Relaxed structures from a DFT study of Si substituting for W at the coincidence interface of tetragonal WSi2(110) with Ti-terminated TiN(111)

They can include metastable forms and reference structures, such as a clean host or a free molecule. Learned potentials proposed many of the starting structures, and made any amorphous part.

A periodic cell (N27Si49Ti36W23), relaxed in r2SCAN with the first 30 atoms held:
135
Lattice="9.0291 0 0 4.4596 7.8509 0 1.1133 0.648 23.2139" pbc="T T T"
N 1.393 0.815 18.825
N 4.409 0.815 18.827
N 7.416 0.819 18.832
N 2.883 3.438 18.827
N 5.902 3.44 18.822
N 8.902 3.415 18.766
N 4.371 6.05 18.832
N 7.362 6.061 18.766
N 10.405 6.061 18.758
Ti 8.887 5.177 19.726
Ti 10.403 2.574 19.937
Ti 7.372 7.781 19.937
Ti 4.415 2.574 20.029
Ti 7.415 2.587 19.98
Ti 5.908 5.177 19.98
Ti 11.872 5.18 19.973
Ti 10.364 7.771 19.973
Ti 13.375 7.789 20.056
Si 8.938 2.495 22.19
Si 11.162 3.832 22.215
Si 6.611 3.853 22.22
Si 6.58 6.546 22.19
Si 11.195 6.52 22.194
Si 8.841 7.819 22.215
W 6.651 1.257 22.339
W 4.374 5.169 22.339
W 8.888 5.178 22.281
W 2.152 1.257 22.361
Si 4.374 2.55 22.499
Si 13.404 7.806 22.52
Si 6.667 1.26 1.334
Si 6.661 3.881 1.292
Si 11.165 3.878 1.336
Si 4.386 5.181 1.334
Si 8.893 5.18 1.286
Si 8.883 7.798 1.336
Si 2.137 1.248 1.391
W 4.416 2.575 1.377
W 8.915 2.571 1.353
W 6.635 6.488 1.353
W 11.134 6.484 1.381
Si 13.415 7.812 1.399
W 1.03 0.603 3.641
W 5.545 0.604 3.638
Si 3.294 1.921 3.623
Si 7.802 1.923 3.618
Si 5.526 3.22 3.615
Si 10.026 3.22 3.615
W 3.26 4.529 3.638
W 7.777 4.53 3.624
Si 5.523 5.84 3.618
Si 10.022 5.837 3.626
Si 7.749 7.133 3.615
Si 12.259 7.139 3.63
Si 2.143 1.251 5.868
Si 6.66 1.255 5.903
W 4.404 2.567 5.91
W 8.92 2.561 5.906
Si 6.671 3.887 5.851
Si 11.172 3.879 5.905
Si 4.378 5.177 5.903
Si 8.884 5.175 5.9
W 6.629 6.497 5.906
W 11.144 6.49 5.909
Si 8.887 7.804 5.906
Si 13.409 7.808 5.905
Si 3.247 1.894 8.09
Si 5.582 3.253 8.081
W 7.767 4.524 8.137
Si 10.038 5.846 8.138
Si 12.241 7.129 8.123
W 1.056 0.618 8.169
W 5.522 0.641 8.217
Si 7.793 1.917 8.196
Si 10.04 3.22 8.209
W 3.281 4.49 8.217
Si 5.513 5.835 8.196
Si 7.756 7.146 8.209
Si 4.467 2.603 10.042
Si 8.906 5.188 10.235
Si 13.343 7.77 10.197
W 8.895 2.577 10.407
W 6.631 6.467 10.407
W 11.131 6.482 10.363
Si 6.681 3.893 10.644
Si 11.107 3.956 10.631
Si 8.922 7.71 10.631
Si 1.932 1.128 10.738
Si 6.758 1.144 10.656
Si 4.329 5.316 10.654
Ti 4.391 2.561 12.624
Ti 8.869 5.167 12.715
Ti 13.407 7.808 12.679
Ti 7.389 2.561 12.811
Ti 10.427 2.564 12.811
Ti 5.872 5.167 12.81
Ti 11.918 5.171 12.833
Ti 7.376 7.807 12.812
Ti 10.378 7.816 12.833
N 2.926 1.708 13.935
N 5.879 1.708 13.931
N 8.918 1.681 13.937
N 4.385 4.276 13.931
N 7.386 4.304 13.936
N 10.405 4.311 13.927
N 5.862 6.93 13.937
N 8.883 6.925 13.927
N 11.904 6.933 13.934
Ti 1.391 0.814 15.128
Ti 4.407 0.833 15.131
Ti 7.429 0.81 15.137
Ti 2.897 3.427 15.131
Ti 5.877 3.425 15.125
Ti 8.907 3.451 15.101
Ti 7.396 6.047 15.102
Ti 10.375 6.044 15.109
Ti 4.369 6.067 15.136
N 8.889 5.179 16.341
N 10.418 2.549 16.364
N 4.4 2.565 16.395
N 7.403 2.55 16.365
N 5.87 5.184 16.365
N 11.917 5.186 16.365
N 7.358 7.806 16.364
N 10.391 7.807 16.365
N 13.389 7.797 16.369
Ti 2.909 1.697 17.639
Ti 8.919 1.692 17.608
Ti 7.372 4.295 17.569
Ti 10.423 4.301 17.57
Ti 5.872 6.926 17.608
Ti 8.884 6.947 17.571
Ti 11.887 6.923 17.616
Ti 5.9 1.692 17.655
Ti 4.382 4.301 17.655

A periodic cell (N27Si49Ti36W23), relaxed in r2SCAN with the first 30 atoms held:
135
Lattice="9.0291 0 0 4.4596 7.8509 0 1.1133 0.648 23.2139" pbc="T T T"
N 1.393 0.815 18.825
N 4.409 0.815 18.827
N 7.416 0.819 18.832
N 2.883 3.438 18.827
N 5.902 3.44 18.822
N 8.902 3.415 18.766
N 4.371 6.05 18.832
N 7.362 6.061 18.766
N 10.405 6.061 18.758
Ti 8.887 5.177 19.726
Ti 10.403 2.574 19.937
Ti 7.372 7.781 19.937
Ti 4.415 2.574 20.029
Ti 7.415 2.587 19.98
Ti 5.908 5.177 19.98
Ti 11.872 5.18 19.973
Ti 10.364 7.771 19.973
Ti 13.375 7.789 20.056
Si 8.938 2.495 22.19
Si 11.162 3.832 22.215
Si 6.611 3.853 22.22
Si 6.58 6.546 22.19
Si 11.195 6.52 22.194
Si 8.841 7.819 22.215
W 6.651 1.257 22.339
W 4.374 5.169 22.339
W 8.888 5.178 22.281
W 2.152 1.257 22.361
Si 4.374 2.55 22.499
Si 13.404 7.806 22.52
Si 6.664 1.261 1.338
Si 6.658 3.88 1.296
Si 11.163 3.877 1.339
Si 4.383 5.179 1.337
Si 8.888 5.178 1.293
Si 8.88 7.798 1.336
Si 2.137 1.249 1.395
W 4.415 2.575 1.379
W 8.912 2.57 1.352
W 6.631 6.488 1.352
W 11.13 6.483 1.379
Si 13.412 7.813 1.402
W 1.026 0.608 3.645
W 5.54 0.601 3.637
Si 3.292 1.922 3.636
Si 7.796 1.925 3.621
Si 5.52 3.219 3.638
Si 10.022 3.218 3.62
W 3.256 4.53 3.639
W 7.77 4.524 3.63
Si 5.519 5.837 3.617
Si 10.015 5.835 3.626
Si 7.742 7.132 3.619
Si 12.254 7.137 3.627
Si 2.156 1.257 5.889
Si 6.644 1.255 5.9
W 4.403 2.565 5.91
W 8.907 2.57 5.931
Si 6.649 3.883 5.903
Si 11.179 3.877 5.906
Si 4.376 5.173 5.919
Si 8.874 5.173 5.888
W 6.626 6.489 5.907
W 11.134 6.487 5.892
Si 8.88 7.808 5.911
Si 13.396 7.8 5.885
W 1.026 0.621 8.133
Si 10.035 5.84 8.125
Si 12.234 7.144 8.109
W 5.502 0.586 8.204
Si 3.272 1.91 8.221
Si 7.771 1.902 8.194
Si 5.515 3.208 8.218
Si 10.059 3.215 8.181
W 3.285 4.526 8.193
W 7.748 4.539 8.214
Si 5.503 5.873 8.223
Si 7.714 7.148 8.172
Si 13.395 7.748 10.197
Si 9.138 5.01 10.255
W 4.42 2.513 10.435
W 8.924 2.546 10.38
W 11.17 6.456 10.354
Si 2.033 1.172 10.522
Si 6.676 3.744 10.521
Si 6.774 1.151 10.585
Si 11.247 3.837 10.552
Si 4.348 5.246 10.568
Si 7.117 6.158 10.646
Si 9.021 7.773 10.559
Ti 5.905 5.148 12.668
Ti 8.872 5.194 12.724
Ti 7.389 7.807 12.669
Ti 13.355 7.843 12.671
Ti 7.395 2.554 12.78
Ti 10.453 2.554 12.773
Ti 11.927 5.165 12.803
Ti 10.387 7.82 12.812
Ti 4.4 2.57 13.006
N 5.862 6.935 13.847
N 8.925 1.704 13.911
N 7.394 4.308 13.909
N 10.398 4.309 13.898
N 8.885 6.929 13.916
N 11.896 6.919 13.916
N 2.888 1.666 13.953
N 5.921 1.688 13.968
N 4.397 4.334 13.955
Ti 1.412 0.823 15.107
Ti 4.395 0.793 15.149
Ti 7.418 0.816 15.131
Ti 8.912 3.438 15.087
Ti 4.377 6.045 15.112
Ti 10.395 6.042 15.099
Ti 7.375 6.062 15.053
Ti 2.867 3.441 15.166
Ti 5.917 3.46 15.152
N 8.886 5.182 16.325
N 7.413 2.55 16.366
N 10.41 2.543 16.362
N 4.402 2.565 16.404
N 5.877 5.198 16.358
N 11.918 5.197 16.363
N 7.351 7.795 16.36
N 10.395 7.8 16.367
N 13.394 7.794 16.36
Ti 2.904 1.696 17.643
Ti 8.921 1.695 17.603
Ti 7.374 4.3 17.569
Ti 10.423 4.301 17.568
Ti 5.877 6.925 17.598
Ti 8.883 6.943 17.568
Ti 11.886 6.922 17.612
Ti 5.902 1.693 17.662
Ti 4.379 4.306 17.653

A periodic cell (N27Si49Ti36W23), relaxed in r2SCAN with the first 30 atoms held:
135
Lattice="9.0291 0 0 4.4596 7.8509 0 1.1133 0.648 23.2139" pbc="T T T"
N 1.393 0.815 18.825
N 4.409 0.815 18.827
N 7.416 0.819 18.832
N 2.883 3.438 18.827
N 5.902 3.44 18.822
N 8.902 3.415 18.766
N 4.371 6.05 18.832
N 7.362 6.061 18.766
N 10.405 6.061 18.758
Ti 8.887 5.177 19.726
Ti 10.403 2.574 19.937
Ti 7.372 7.781 19.937
Ti 4.415 2.574 20.029
Ti 7.415 2.587 19.98
Ti 5.908 5.177 19.98
Ti 11.872 5.18 19.973
Ti 10.364 7.771 19.973
Ti 13.375 7.789 20.056
Si 8.938 2.495 22.19
Si 11.162 3.832 22.215
Si 6.611 3.853 22.22
Si 6.58 6.546 22.19
Si 11.195 6.52 22.194
Si 8.841 7.819 22.215
W 6.651 1.257 22.339
W 4.374 5.169 22.339
W 8.888 5.178 22.281
W 2.152 1.257 22.361
Si 4.374 2.55 22.499
Si 13.404 7.806 22.52
Si 6.663 1.257 1.327
Si 6.658 3.877 1.29
Si 11.163 3.873 1.327
Si 4.384 5.175 1.329
Si 8.889 5.174 1.284
Si 8.879 7.793 1.328
Si 2.136 1.244 1.383
W 4.415 2.57 1.378
W 8.91 2.569 1.352
W 6.634 6.48 1.35
W 11.13 6.479 1.379
Si 13.413 7.808 1.389
W 1.029 0.592 3.622
W 5.538 0.593 3.625
Si 3.291 1.912 3.623
Si 7.793 1.911 3.602
Si 5.515 3.208 3.627
Si 10.029 3.211 3.6
W 3.259 4.52 3.625
Si 5.518 5.831 3.608
Si 10.019 5.828 3.619
Si 7.744 7.127 3.603
Si 12.255 7.13 3.616
W 7.766 4.522 3.651
Si 2.126 1.264 5.834
Si 13.391 7.821 5.848
Si 6.648 1.25 5.887
W 4.373 2.538 5.91
W 8.906 2.557 5.883
Si 6.64 3.848 5.893
Si 11.164 3.864 5.894
Si 4.37 5.146 5.881
Si 8.896 5.161 5.888
W 6.616 6.496 5.933
W 11.155 6.482 5.876
Si 8.894 7.793 5.887
W 7.77 4.497 8.145
Si 10.094 5.776 8.123
Si 12.263 7.106 8.102
Si 5.804 8.055 8.058
W 5.575 0.577 8.16
Si 3.286 1.869 8.238
Si 7.83 1.9 8.177
Si 5.54 3.138 8.232
Si 10.018 3.16 8.188
W 3.273 4.479 8.167
Si 5.53 5.636 8.178
Si 7.929 7.014 8.198
Si 13.432 7.875 10.132
Si 8.945 5.184 10.243
W 6.625 6.509 10.325
W 11.178 6.495 10.342
W 4.372 2.523 10.432
W 8.919 2.579 10.395
Si 6.663 3.881 10.535
Si 6.718 1.19 10.587
Si 11.16 3.904 10.558
Si 4.363 5.264 10.584
Si 8.919 7.752 10.561
Si 2.057 1.224 10.672
Ti 13.412 7.819 12.648
Ti 8.875 5.184 12.705
Ti 7.385 2.573 12.774
Ti 10.446 2.579 12.809
Ti 5.881 5.167 12.772
Ti 11.924 5.184 12.803
Ti 7.393 7.827 12.79
Ti 10.382 7.824 12.805
Ti 4.402 2.578 12.993
N 8.921 1.702 13.912
N 7.396 4.314 13.925
N 10.407 4.327 13.923
N 5.879 6.932 13.903
N 8.89 6.931 13.926
N 11.904 6.94 13.904
N 2.89 1.689 13.98
N 5.928 1.691 13.969
N 4.393 4.339 13.967
Ti 1.405 0.824 15.128
Ti 7.425 0.824 15.13
Ti 8.909 3.449 15.091
Ti 4.376 6.062 15.127
Ti 7.392 6.059 15.087
Ti 10.391 6.056 15.092
Ti 4.41 0.813 15.167
Ti 2.879 3.449 15.17
Ti 5.915 3.452 15.163
N 8.893 5.185 16.333
N 4.404 2.571 16.412
N 7.415 2.553 16.37
N 10.412 2.553 16.371
N 5.876 5.199 16.369
N 11.916 5.201 16.371
N 7.355 7.803 16.371
N 10.4 7.803 16.371
N 13.39 7.801 16.37
Ti 8.921 1.696 17.606
Ti 7.375 4.298 17.575
Ti 10.423 4.306 17.574
Ti 5.874 6.928 17.607
Ti 8.886 6.945 17.575
Ti 11.887 6.924 17.614
Ti 2.906 1.697 17.651
Ti 5.904 1.692 17.662
Ti 4.383 4.306 17.662

A slab (N27Si49Ti36W23, net moment 3.9 μB), relaxed in r2SCAN with the first 30 atoms held:
135
Lattice="9.0291 0 0 4.4596 7.8509 0 0 0 33.88" pbc="T T F"
N 1.391 0.818 12.52
N 4.408 0.818 12.522
N 7.414 0.821 12.527
N 2.881 3.44 12.522
N 5.901 3.442 12.517
N 8.901 3.417 12.461
N 4.369 6.053 12.527
N 7.361 6.063 12.461
N 10.404 6.063 12.454
Ti 8.886 5.18 13.422
Ti 10.402 2.576 13.632
Ti 7.371 7.783 13.632
Ti 4.413 2.576 13.725
Ti 7.414 2.59 13.675
Ti 5.907 5.179 13.675
Ti 11.871 5.183 13.668
Ti 10.363 7.774 13.668
Ti 13.374 7.792 13.751
Si 8.937 2.497 15.885
Si 11.16 3.834 15.91
Si 6.61 3.855 15.916
Si 6.579 6.549 15.885
Si 11.193 6.523 15.89
Si 8.839 7.822 15.91
W 6.65 1.259 16.034
W 4.373 5.172 16.034
W 8.887 5.18 15.976
W 2.151 1.26 16.056
Si 4.372 2.553 16.194
Si 13.402 7.808 16.215
Si 5.866 1.685 4.615
Ti 7.369 2.544 6.505
Ti 4.43 2.552 6.518
Ti 10.42 2.572 6.5
Ti 5.881 5.177 6.49
Ti 8.9 5.181 6.5
Ti 11.904 5.182 6.501
Ti 7.38 7.811 6.489
Ti 10.383 7.842 6.513
Ti 13.386 7.804 6.489
N 2.891 1.688 7.601
N 8.923 1.685 7.597
N 4.387 4.324 7.605
N 7.39 4.319 7.594
N 10.406 4.311 7.607
N 5.869 6.93 7.582
N 8.871 6.928 7.593
N 11.905 6.927 7.602
N 5.908 1.695 7.705
Ti 1.398 0.818 8.807
Ti 4.394 0.813 8.832
Ti 7.431 0.815 8.837
Ti 2.89 3.435 8.812
Ti 8.898 3.432 8.792
Ti 5.894 3.455 8.832
Ti 4.375 6.057 8.815
Ti 7.375 6.059 8.789
Ti 10.392 6.063 8.795
N 8.889 5.184 10.04
N 4.395 2.569 10.088
N 7.406 2.557 10.067
N 10.416 2.553 10.061
N 5.872 5.188 10.066
N 11.914 5.189 10.062
N 7.358 7.806 10.066
N 10.388 7.804 10.068
N 13.388 7.799 10.075
Ti 2.904 1.7 11.335
Ti 5.899 1.695 11.347
Ti 8.921 1.698 11.312
Ti 4.378 4.304 11.35
Ti 7.376 4.3 11.269
Ti 10.42 4.305 11.262
Ti 5.874 6.928 11.303
Ti 8.883 6.944 11.27
Ti 11.88 6.92 11.317
Si 5.533 0.597 18.247
Si 7.779 1.912 18.246
Si 3.245 4.527 18.247
Si 7.77 4.53 18.205
Si 5.498 5.831 18.246
Si 10.004 5.83 18.205
W 7.745 7.139 18.25
Si 1.036 0.61 18.314
Si 3.251 1.9 18.304
W 5.529 3.225 18.28
W 10.026 3.219 18.25
W 12.243 7.133 18.28
W 6.66 1.247 20.526
W 2.143 1.255 20.547
Si 4.403 2.57 20.547
Si 8.91 2.573 20.523
Si 6.636 3.87 20.542
Si 11.14 3.87 20.52
W 4.368 5.185 20.526
W 8.885 5.179 20.528
Si 6.632 6.487 20.523
Si 11.133 6.487 20.543
Si 8.861 7.786 20.52
Si 13.371 7.79 20.546
Si 1.026 0.604 22.807
Si 5.533 0.608 22.796
Si 3.273 1.912 22.833
Si 7.771 1.912 22.797
W 5.515 3.217 22.777
W 10.028 3.215 22.794
Si 3.256 4.521 22.796
Si 7.759 4.523 22.823
Si 5.494 5.823 22.797
Si 9.996 5.825 22.799
W 7.743 7.142 22.794
W 12.256 7.141 22.816
W 6.65 1.263 25.046
W 4.377 5.169 25.046
W 2.162 1.265 25.066
Si 8.913 2.565 25.073
Si 11.143 3.867 25.073
W 8.865 5.167 25.064
Si 6.627 6.493 25.073
Si 11.136 6.489 25.095
Si 8.86 7.79 25.073
Si 13.378 7.793 25.096
Si 4.436 2.589 25.157
Si 6.593 3.844 25.155
W 10.028 3.216 27.213
W 7.743 7.141 27.213
W 12.257 7.141 27.219
Si 5.574 0.576 27.305
Si 7.778 1.859 27.305
Si 3.248 4.573 27.305
Si 5.452 5.856 27.305
Si 1.063 0.625 27.401
Si 3.232 1.887 27.363
Si 7.796 4.544 27.362
Si 9.964 5.806 27.4

A slab (N27Si49Ti36W23, net moment 5.4 μB), relaxed in r2SCAN with the first 30 atoms held:
135
Lattice="9.0291 0 0 4.4596 7.8509 0 0 0 33.88" pbc="T T F"
N 1.391 0.818 12.52
N 4.408 0.818 12.522
N 7.414 0.821 12.527
N 2.881 3.44 12.522
N 5.901 3.442 12.517
N 8.901 3.417 12.461
N 4.369 6.053 12.527
N 7.361 6.063 12.461
N 10.404 6.063 12.454
Ti 8.886 5.18 13.422
Ti 10.402 2.576 13.632
Ti 7.371 7.783 13.632
Ti 4.413 2.576 13.725
Ti 7.414 2.59 13.675
Ti 5.907 5.179 13.675
Ti 11.871 5.183 13.668
Ti 10.363 7.774 13.668
Ti 13.374 7.792 13.751
Si 8.937 2.497 15.885
Si 11.16 3.834 15.91
Si 6.61 3.855 15.916
Si 6.579 6.549 15.885
Si 11.193 6.523 15.89
Si 8.839 7.822 15.91
W 6.65 1.259 16.034
W 4.373 5.172 16.034
W 8.887 5.18 15.976
W 2.151 1.26 16.056
Si 4.372 2.553 16.194
Si 13.402 7.808 16.215
Ti 4.402 2.57 6.504
Ti 7.403 2.569 6.503
Ti 10.422 2.564 6.504
Ti 5.883 5.179 6.503
Ti 8.898 5.187 6.504
Ti 11.905 5.185 6.503
Ti 7.37 7.808 6.504
Ti 10.382 7.803 6.503
Ti 13.394 7.803 6.501
N 2.9 1.696 7.611
N 5.909 1.694 7.612
N 8.916 1.693 7.608
N 4.384 4.313 7.612
N 7.394 4.311 7.606
N 10.406 4.31 7.605
N 5.869 6.928 7.608
N 8.88 6.931 7.605
N 11.895 6.931 7.609
Ti 1.398 0.821 8.82
Ti 4.408 0.823 8.82
Ti 7.418 0.822 8.826
Ti 2.886 3.438 8.82
Ti 5.894 3.438 8.82
Ti 8.904 3.436 8.802
Ti 4.372 6.056 8.826
Ti 7.379 6.057 8.802
Ti 10.393 6.057 8.802
N 8.891 5.183 10.043
N 4.398 2.567 10.085
N 7.403 2.555 10.064
N 10.417 2.555 10.064
N 5.871 5.187 10.064
N 11.913 5.187 10.065
N 7.36 7.807 10.064
N 10.388 7.808 10.065
N 13.386 7.799 10.071
Ti 2.905 1.699 11.334
Ti 5.899 1.695 11.348
Ti 8.918 1.697 11.312
Ti 4.381 4.304 11.348
Ti 7.373 4.299 11.268
Ti 10.42 4.304 11.27
Ti 5.874 6.928 11.312
Ti 8.883 6.946 11.27
Ti 11.88 6.923 11.316
Si 5.533 0.597 18.245
Si 7.78 1.912 18.244
Si 3.245 4.528 18.245
Si 7.772 4.532 18.202
Si 5.498 5.832 18.244
Si 10.005 5.831 18.2
Si 1.035 0.611 18.31
Si 3.249 1.899 18.3
W 5.528 3.226 18.284
W 10.026 3.22 18.257
W 7.745 7.139 18.257
W 12.245 7.135 18.287
W 2.141 1.254 20.547
W 6.657 1.253 20.539
Si 4.402 2.57 20.533
Si 8.911 2.573 20.524
Si 6.639 3.873 20.528
Si 11.139 3.873 20.522
W 4.37 5.182 20.539
W 8.887 5.181 20.53
Si 6.631 6.49 20.524
Si 11.134 6.489 20.542
Si 8.862 7.786 20.522
Si 13.37 7.79 20.544
Si 1.024 0.604 22.812
Si 5.538 0.602 22.804
Si 3.255 1.903 22.791
Si 7.776 1.906 22.804
W 5.515 3.219 22.793
W 10.029 3.217 22.805
Si 3.252 4.531 22.805
Si 7.778 4.536 22.782
Si 5.489 5.833 22.805
Si 10 5.829 22.805
W 7.743 7.144 22.805
W 12.256 7.143 22.824
Si 4.383 2.559 25.007
Si 6.647 3.877 25.005
W 2.162 1.267 25.054
W 6.645 1.275 25.082
Si 8.918 2.561 25.097
Si 11.139 3.875 25.098
W 4.383 5.16 25.085
W 8.866 5.169 25.052
Si 6.624 6.502 25.098
Si 11.134 6.489 25.086
Si 8.864 7.784 25.097
Si 13.381 7.797 25.087
Si 5.506 3.233 27.144
W 10.028 3.219 27.233
W 7.744 7.144 27.233
W 12.257 7.145 27.203
Si 5.605 0.495 27.419
Si 1.042 0.617 27.395
Si 7.836 1.794 27.419
Si 3.165 1.852 27.398
Si 3.188 4.646 27.425
Si 7.862 4.586 27.397
Si 9.984 5.822 27.395
Si 5.421 5.945 27.425
